Relaxed structures: P63/mmc Mg(0001) on I4/mmm Ba2HfS4(001)

15 cells of Mg(0001) on 5 of Ba2HfS4(001), with [25-70] along [2-10]; the film is strained by −0.9% and −4.7% in the plane and +1.3% along its normal. The learned potential PET-MAD placed the film on the substrate, for up to three pairs of terminations. DFT then relaxed up to 6 Å on each side of the interface, with the rest of the substrate held and the rest of the film rigid, and the same atoms of each slab alone.

The interface (Ba30Hf15Mg75S60), relaxed in r2SCAN+rVV10:
180
Lattice="4.9221 9.8442 0 -9.8442 4.9221 0 0 0 48" pbc="T T F"
S -4.925 4.919 6.761
S -0.003 4.919 6.761
S -4.925 9.841 6.761
S -0.003 9.841 6.761
S 4.919 9.841 6.761
Ba -2.458 2.459 7.179
Ba -7.38 7.381 7.179
Ba -2.458 7.381 7.179
Ba 2.464 7.381 7.179
Ba -2.458 12.303 7.179
S -4.918 2.459 9.32
S 0.004 2.459 9.32
S -7.382 4.919 9.32
Hf -4.921 4.92 9.28
S -2.46 4.919 9.32
Hf 0.001 4.92 9.28
S -4.918 7.381 9.32
S 0.004 7.381 9.32
S -7.382 9.841 9.32
Hf -4.921 9.842 9.28
S -2.46 9.841 9.32
Hf 0.001 9.842 9.28
S 2.462 9.841 9.32
S -4.918 12.303 9.32
Hf -4.921 14.764 9.28
Ba -2.461 2.461 11.554
Ba -7.383 7.383 11.554
Ba -2.461 7.383 11.554
Ba 2.461 7.383 11.554
Ba -2.461 12.305 11.554
S 0 0 11.873
S -4.922 4.922 11.873
S 0 4.922 11.873
S -4.922 9.844 11.873
S 0 9.844 11.873
S -2.461 2.461 14.628
S -7.383 7.383 14.628
S -2.461 7.383 14.628
S 2.461 7.383 14.628
S -2.461 12.305 14.628
Ba 0 0 14.947
Ba -4.922 4.922 14.947
Ba 0 4.922 14.947
Ba -4.922 9.844 14.947
Ba 0 9.844 14.947
S -4.922 2.461 17.185
Hf -2.461 2.461 17.185
S 0 2.461 17.185
S -7.383 4.922 17.185
S -2.461 4.922 17.185
S 2.461 4.922 17.185
Hf -7.383 7.383 17.185
S -4.922 7.383 17.185
Hf -2.461 7.383 17.185
S 0 7.383 17.185
Hf 2.461 7.383 17.185
S -2.461 9.844 17.185
S 2.461 9.844 17.185
S -4.922 12.305 17.185
Hf -2.461 12.305 17.185
Ba 0 0 19.423
Ba -4.922 4.922 19.423
Ba 0 4.922 19.423
Ba -4.922 9.844 19.423
Ba 0 9.844 19.423
S -2.461 2.461 19.741
S -7.383 7.383 19.741
S -2.461 7.383 19.741
S 2.461 7.383 19.741
S -2.461 12.305 19.741
S 0 0 22.497
S -4.922 4.922 22.497
S 0 4.922 22.497
S -4.922 9.844 22.497
S 0 9.844 22.497
Ba -2.461 2.461 22.816
Ba -7.383 7.383 22.816
Ba -2.461 7.383 22.816
Ba 2.461 7.383 22.816
Ba -2.461 12.305 22.816
Hf -0.004 0.01 25.034
Hf -4.927 4.915 25.017
S -2.458 4.909 25.024
Hf 0.013 4.932 25.023
S 0.013 7.382 25.015
Hf -4.909 9.845 25.039
S -2.461 9.836 25.021
Hf -0.006 9.834 25.021
S 0.022 2.474 25.077
S -7.39 4.92 25.096
S -4.945 7.376 25.062
S -7.366 9.853 25.114
S 2.456 9.861 25.053
S -4.916 12.312 25.095
S -0.01 12.295 25.062
Ba -2.479 7.323 27.142
Ba -2.47 2.493 27.175
Ba 2.47 7.441 27.224
Ba -2.437 12.28 27.229
Ba -7.374 7.385 27.264
S -0.068 0.06 27.639
S -4.895 4.886 27.602
S -0.01 4.997 27.614
S -0.05 9.771 27.61
S -4.805 9.818 27.651
Mg 0.219 5.847 30.003
Mg -0.656 9.046 30.004
Mg -3.774 9.63 30.043
Mg -0.676 0.609 30.071
Mg -4.647 4.408 30.065
Mg -4.671 12.511 30.745
Mg -1.733 3.667 30.821
Mg -7.589 4.96 30.829
Mg -2.634 6.735 30.848
Mg -6.706 10.209 30.783
Mg 1.303 11.218 30.786
Mg 1.222 2.939 30.869
Mg -5.618 7.308 30.852
Mg 2.145 8.198 30.913
Mg -1.7 11.891 30.878
Mg -0.801 7.235 33.241
Mg -4.797 2.653 33.346
Mg 0.108 4.318 33.318
Mg -5.784 5.54 33.337
Mg 4.051 8.882 33.309
Mg -1.842 10.113 33.308
Mg -4.787 10.772 33.265
Mg -1.826 1.963 33.376
Mg -2.844 4.942 33.403
Mg -8.751 6.215 33.428
Mg -3.823 7.88 33.411
Mg -6.799 8.507 33.448
Mg 1.089 9.543 33.427
Mg 2.116 6.552 33.471
Mg -2.863 13.089 33.458
Mg -0.632 0.73 35.995
Mg 1.337 3.026 35.995
Mg -1.616 3.683 35.995
Mg -4.569 4.339 35.995
Mg -7.523 4.995 35.995
Mg 0.353 5.98 35.995
Mg -2.6 6.636 35.995
Mg -5.554 7.292 35.995
Mg 2.322 8.277 35.995
Mg -0.632 8.933 35.995
Mg -3.585 9.589 35.995
Mg -6.538 10.246 35.995
Mg 1.337 11.23 35.995
Mg -1.616 11.886 35.995
Mg -4.569 12.543 35.995
Mg -1.889 1.95 38.621
Mg -4.842 2.606 38.621
Mg 0.08 4.247 38.621
Mg -2.873 4.903 38.621
Mg -5.826 5.559 38.621
Mg -8.78 6.216 38.621
Mg 2.049 6.544 38.621
Mg -0.904 7.2 38.621
Mg -3.857 7.856 38.621
Mg -6.811 8.513 38.621
Mg 4.018 8.841 38.621
Mg 1.065 9.497 38.621
Mg -1.889 10.153 38.621
Mg -4.842 10.81 38.621
Mg -2.873 13.107 38.621
Mg -0.633 0.729 41.269
Mg 1.335 3.026 41.269
Mg -1.618 3.682 41.269
Mg -4.571 4.339 41.269
Mg -7.524 4.995 41.269
Mg 0.351 5.979 41.269
Mg -2.602 6.636 41.269
Mg -5.556 7.292 41.269
Mg 2.32 8.276 41.269
Mg -0.634 8.932 41.269
Mg -3.587 9.589 41.269
Mg -6.54 10.245 41.269
Mg 1.335 11.23 41.269
Mg -1.618 11.886 41.269
Mg -4.571 12.542 41.269

The strained slab of P63/mmc Mg(0001) alone (Mg75), relaxed in r2SCAN+rVV10:
75
Lattice="4.9221 9.8442 0 -9.8442 4.9221 0 0 0 24" pbc="T T F"
Mg -0.615 0.731 6.734
Mg 1.353 3.028 6.727
Mg -1.6 3.684 6.733
Mg -4.553 4.34 6.737
Mg -7.506 4.996 6.73
Mg 0.369 5.981 6.731
Mg -2.584 6.637 6.736
Mg -5.538 7.293 6.73
Mg 2.339 8.278 6.741
Mg -0.616 8.933 6.734
Mg -3.57 9.59 6.733
Mg -6.522 10.246 6.735
Mg 1.353 11.231 6.733
Mg -1.6 11.886 6.731
Mg -4.553 12.544 6.728
Mg -1.834 1.965 9.381
Mg -4.787 2.621 9.382
Mg 0.135 4.261 9.378
Mg -2.818 4.918 9.382
Mg -5.772 5.577 9.38
Mg -8.724 6.232 9.378
Mg 2.104 6.558 9.38
Mg -0.85 7.215 9.38
Mg -3.802 7.872 9.381
Mg -6.755 8.528 9.381
Mg 4.074 8.856 9.381
Mg 1.119 9.512 9.38
Mg -1.833 10.17 9.379
Mg -4.786 10.826 9.379
Mg -2.817 13.124 9.379
Mg -0.602 0.734 11.998
Mg 1.367 3.031 11.998
Mg -1.587 3.687 11.998
Mg -4.54 4.343 11.998
Mg -7.493 5 11.998
Mg 0.382 5.984 11.998
Mg -2.571 6.64 11.998
Mg -5.524 7.297 11.998
Mg 2.351 8.281 11.998
Mg -0.602 8.937 11.998
Mg -3.555 9.594 11.998
Mg -6.509 10.25 11.998
Mg 1.367 11.234 11.998
Mg -1.587 11.891 11.998
Mg -4.54 12.547 11.998
Mg -1.859 1.954 14.624
Mg -4.812 2.61 14.624
Mg 0.11 4.251 14.624
Mg -2.844 4.907 14.624
Mg -5.797 5.564 14.624
Mg -8.75 6.22 14.624
Mg 2.079 6.548 14.624
Mg -0.875 7.204 14.624
Mg -3.828 7.861 14.624
Mg -6.781 8.517 14.624
Mg 4.048 8.845 14.624
Mg 1.094 9.501 14.624
Mg -1.859 10.158 14.624
Mg -4.812 10.814 14.624
Mg -2.844 13.111 14.624
Mg -0.604 0.733 17.273
Mg 1.365 3.03 17.273
Mg -1.588 3.687 17.273
Mg -4.542 4.343 17.273
Mg -7.495 4.999 17.273
Mg 0.38 5.984 17.273
Mg -2.573 6.64 17.273
Mg -5.526 7.296 17.273
Mg 2.349 8.281 17.273
Mg -0.604 8.937 17.273
Mg -3.557 9.593 17.273
Mg -6.511 10.249 17.273
Mg 1.365 11.234 17.273
Mg -1.588 11.89 17.273
Mg -4.542 12.546 17.273
